Relaxed structures: Cmcm BaPd(010) on Fd-3m Bi2Ir2O7(100)

5 cells of BaPd(010) on 2 of Bi2Ir2O7(100), with [10-2] along [001]; the film is strained by +4.9% and +0.0% in the plane and −3.4% along its normal. The learned potential PET-MAD placed the film on the substrate, for up to three pairs of terminations. DFT then relaxed up to 6 Å on each side of the interface, with the rest of the substrate held and the rest of the film rigid, and the same atoms of each slab alone.

The interface (20 Ba, 20 Bi, 20 Ir, 70 O and 20 Pd atoms), relaxed in r2SCAN+rVV10:
150
Lattice="7.2885 7.2885 0 -7.2885 7.2885 0 0 0 35.84" pbc="T T F"
Bi -3.648 8.682 6.566
Bi 3.641 8.682 6.566
Ir -0.004 5.726 6.843
Ir -0.004 13.014 6.843
O 0 3.889 7.218
O -3.644 10.671 7.167
O 3.645 10.671 7.167
O 0 11.178 7.218
O -5.648 5.985 7.617
O -1.651 5.989 7.611
O 1.641 5.985 7.617
O 5.637 5.989 7.611
O -5.628 8.809 7.658
O -1.665 8.807 7.658
O 1.661 8.809 7.658
O 5.624 8.807 7.658
O -3.645 7.418 8.311
O 3.643 7.418 8.311
Bi -1.866 3.544 8.646
Bi 1.86 3.547 8.648
Bi -1.866 10.833 8.646
Bi 1.86 10.836 8.648
Ir -5.446 7.337 9.021
Ir -1.842 7.336 9.021
Ir 1.842 7.337 9.021
Ir 5.447 7.336 9.021
O 0 7.279 9.787
O -0.001 14.568 9.787
O 0 3.601 10.027
O 0.001 10.89 10.027
O -5.166 5.849 10.301
O 2.123 5.849 10.301
O -2.12 5.851 10.301
O 5.168 5.851 10.301
O -5.156 8.832 10.259
O -2.131 8.833 10.259
O 2.132 8.832 10.259
O 5.158 8.833 10.259
O -3.646 3.658 10.718
O 3.643 3.658 10.718
Bi 0.002 5.453 11.421
Bi 0.002 12.741 11.421
Bi 0 1.895 11.5
Ir -3.642 5.463 11.526
Ir 3.647 5.463 11.526
Ir -3.643 9.145 11.53
Ir 3.645 9.145 11.53
Bi 0 9.183 11.5
O -3.644 7.288 12.347
O 3.644 7.288 12.347
O 0 0 12.8
O -2.143 2.143 12.8
O 2.143 2.143 12.8
O -5.146 5.146 12.8
O -2.143 5.146 12.8
O 2.143 5.146 12.8
O 5.146 5.146 12.8
O 0 7.289 12.8
O -2.143 9.431 12.8
O 2.143 9.431 12.8
O 0 3.644 13.253
O 0 10.933 13.253
Ir 1.822 3.645 14.053
Ir -1.817 3.661 14.07
Bi -5.462 7.331 14.093
Bi -1.834 7.272 14.125
Bi 1.82 7.325 14.114
Bi 5.43 7.352 14.09
Ir -1.843 10.936 14.056
Ir 1.815 10.937 14.059
O 3.629 3.638 14.866
O -3.652 3.747 14.855
O 1.408 5.136 15.206
O -1.5 2.145 15.296
O -1.53 9.438 15.318
O 1.468 9.422 15.343
O -1.514 12.42 15.344
O 1.474 2.135 15.363
O -1.537 5.199 15.397
O 1.543 12.469 15.352
O 3.686 7.369 15.597
O -3.604 7.134 15.69
O -0.011 0.021 15.778
O 0.012 7.303 15.759
Ir -0.079 1.862 16.603
Bi -3.755 5.206 16.599
Ir 0.065 5.426 16.588
Ir -0.065 9.151 16.598
Ir -0.011 12.777 16.584
Bi 3.766 5.403 16.744
Bi -3.706 9.107 16.902
Bi 3.538 9.039 17.041
O -0.154 3.639 17.391
O 0.064 10.969 17.412
O -1.631 1.668 17.917
O 1.628 5.256 17.872
O -5.785 5.806 17.865
O -1.579 8.996 17.946
O -1.541 12.952 17.907
O 1.226 8.768 18.021
O 1.282 1.646 18.153
O 3.27 7.217 18.265
O -0.62 6.122 18.351
O -3.464 10.971 18.403
Ir 1.237 6.953 18.597
Ir -4.778 7.349 18.757
Bi -1.783 3.678 19.086
Bi -1.502 10.943 19.072
O -3.629 5.736 19.247
O 3.568 9.983 19.294
Ba 6.905 7.366 19.424
Ba 1.758 3.578 19.846
Ba 1.805 11.493 19.899
Ba -1.881 7.328 19.974
Ba 3.581 7.91 20.595
Pd 0.789 6.97 21.285
Pd -4.52 8.041 21.264
Pd -1.038 2.576 21.521
Pd -0.729 9.824 21.618
Pd -2.049 12.284 21.68
Pd -3.279 10.062 22.559
Pd -0.132 4.816 22.757
Pd 5.752 7.455 22.811
Pd -4.477 6.02 22.982
Pd 1.407 8.968 23
Ba 1.187 1.684 23.542
Ba -3.128 3.255 23.492
Ba 2.757 5.858 23.558
Ba -1.662 7.487 23.619
Ba 0.074 11.969 23.646
Ba -0.159 4.578 26.091
Ba -4.532 6.036 26.091
Ba 5.672 7.493 26.091
Ba 1.299 8.951 26.091
Ba -3.074 10.409 26.091
Pd 1.306 1.667 26.925
Pd -3.067 3.124 26.925
Pd 2.764 6.04 26.925
Pd -1.61 7.497 26.925
Pd -0.152 11.87 26.925
Pd 2.032 3.855 28.33
Pd -2.341 5.312 28.33
Pd -6.714 6.77 28.33
Pd 3.49 8.228 28.33
Pd -0.883 9.685 28.33
Ba -0.883 2.397 29.345
Ba 4.948 5.312 29.345
Ba 0.575 6.77 29.345
Ba -3.798 8.227 29.345
Ba 2.033 11.143 29.345

The slab of Fd-3m Bi2Ir2O7(100) alone (20 Bi, 20 Ir and 70 O atoms), relaxed in r2SCAN+rVV10:
110
Lattice="7.2885 7.2885 0 -7.2885 7.2885 0 0 0 26.88" pbc="T T F"
Bi -3.648 8.682 6.812
Bi 3.641 8.682 6.812
Ir -0.004 5.726 7.089
Ir -0.004 13.014 7.089
O -3.644 10.671 7.414
O 3.645 10.671 7.414
O 0 3.889 7.465
O 0 11.178 7.465
O -5.648 5.985 7.863
O -1.651 5.989 7.858
O 1.641 5.985 7.863
O 5.637 5.989 7.858
O -5.628 8.809 7.904
O -1.665 8.807 7.904
O 1.661 8.809 7.904
O 5.624 8.807 7.904
O -3.645 7.418 8.557
O 3.643 7.418 8.557
Bi -1.866 3.544 8.892
Bi 1.86 3.547 8.895
Bi -1.866 10.833 8.892
Bi 1.86 10.836 8.895
Ir -5.446 7.337 9.268
Ir -1.842 7.336 9.268
Ir 1.842 7.337 9.268
Ir 5.447 7.336 9.268
O 0 7.279 10.034
O -0.001 14.568 10.034
O 0 3.601 10.274
O 0.001 10.89 10.274
O -5.166 5.849 10.547
O 2.123 5.849 10.547
O -2.12 5.851 10.547
O 5.168 5.851 10.547
O -5.156 8.832 10.506
O -2.131 8.833 10.506
O 2.132 8.832 10.506
O 5.158 8.833 10.506
O -3.646 3.658 10.964
O 3.643 3.658 10.964
Bi 0 1.895 11.746
Bi 0.002 5.453 11.667
Bi 0 9.183 11.746
Bi 0.002 12.741 11.667
Ir -3.642 5.463 11.772
Ir 3.647 5.463 11.772
Ir -3.643 9.145 11.777
Ir 3.645 9.145 11.777
O -3.644 7.288 12.593
O 3.644 7.288 12.593
O 0 0 13.046
O -2.143 2.143 13.046
O 2.143 2.143 13.046
O -5.146 5.146 13.046
O -2.143 5.146 13.046
O 2.143 5.146 13.046
O 5.146 5.146 13.046
O 0 7.289 13.046
O -2.143 9.431 13.046
O 2.143 9.431 13.046
O 0 3.644 13.499
O 0 10.933 13.499
Ir 1.805 3.648 14.299
Ir -1.82 3.652 14.325
Bi -1.861 7.269 14.33
Bi 5.39 7.325 14.347
Ir -1.842 10.941 14.301
Ir 1.819 10.935 14.321
Bi -5.454 7.346 14.355
Bi 1.838 7.319 14.411
O -3.661 10.848 15.149
O -3.647 3.722 15.181
O 1.421 5.19 15.426
O -1.535 2.1 15.531
O 1.427 2.112 15.527
O -1.516 5.212 15.619
O -1.539 9.449 15.566
O 1.454 9.42 15.581
O -1.518 12.4 15.58
O 1.541 12.432 15.607
O -3.633 7.292 15.819
O 3.707 7.432 15.846
O -0.018 7.298 15.994
O 7.266 7.265 16.006
Ir -0.094 1.79 16.792
Ir 0.07 5.466 16.843
Ir -0.056 9.14 16.837
Ir -0.03 12.749 16.808
Bi -3.688 5.268 16.862
Bi -3.537 9.313 16.998
Bi 3.794 5.456 17.235
O -0.375 3.646 17.404
Bi 3.65 9.006 17.427
O 0.068 10.956 17.62
O -5.797 5.949 18.022
O 1.558 5.008 18.117
O -1.582 9.026 18.128
O -1.567 1.603 18.198
O 1.382 1.713 18.178
O -1.48 12.915 18.185
O 1.088 8.659 18.342
O -3.178 3.863 18.625
O -0.725 5.957 18.623
Ir 1.174 6.807 18.618
O 3.125 7.139 18.606
O -3.333 10.981 18.577
Ir -6.015 7.434 19.103
Bi -1.272 3.616 19.306
Bi -1.35 10.927 19.265
O -6.082 7.213 20.784

The strained slab of Cmcm BaPd(010) alone (20 Ba and 20 Pd atoms), relaxed in r2SCAN+rVV10:
40
Lattice="7.2885 7.2885 0 -7.2885 7.2885 0 0 0 22.4" pbc="T T F"
Ba 2.025 3.857 6.672
Ba -2.348 5.311 6.672
Ba -6.72 6.773 6.673
Ba 3.481 8.228 6.673
Ba -0.893 9.685 6.673
Pd -0.888 2.398 7.671
Pd 4.939 5.314 7.672
Pd 0.567 6.769 7.665
Pd -3.804 8.231 7.667
Pd 2.027 11.145 7.673
Pd -0.161 4.585 9.111
Pd -4.531 6.044 9.11
Pd 5.671 7.499 9.111
Pd 1.297 8.955 9.106
Pd -3.077 10.415 9.112
Ba 1.298 1.668 9.947
Ba -3.075 3.125 9.948
Ba 2.755 6.041 9.947
Ba -1.617 7.498 9.947
Ba -0.16 11.872 9.947
Ba -0.16 4.582 12.423
Ba -4.533 6.039 12.423
Ba 5.671 7.497 12.423
Ba 1.298 8.955 12.423
Ba -3.076 10.412 12.423
Pd 1.305 1.67 13.257
Pd -3.068 3.128 13.257
Pd 2.762 6.043 13.257
Pd -1.611 7.501 13.257
Pd -0.153 11.874 13.257
Pd 2.031 3.858 14.662
Pd -2.342 5.316 14.662
Pd -6.715 6.774 14.662
Pd 3.489 8.231 14.662
Pd -0.884 9.689 14.662
Ba -0.884 2.4 15.677
Ba 4.947 5.316 15.677
Ba 0.574 6.773 15.677
Ba -3.8 8.231 15.677
Ba 2.031 11.146 15.677
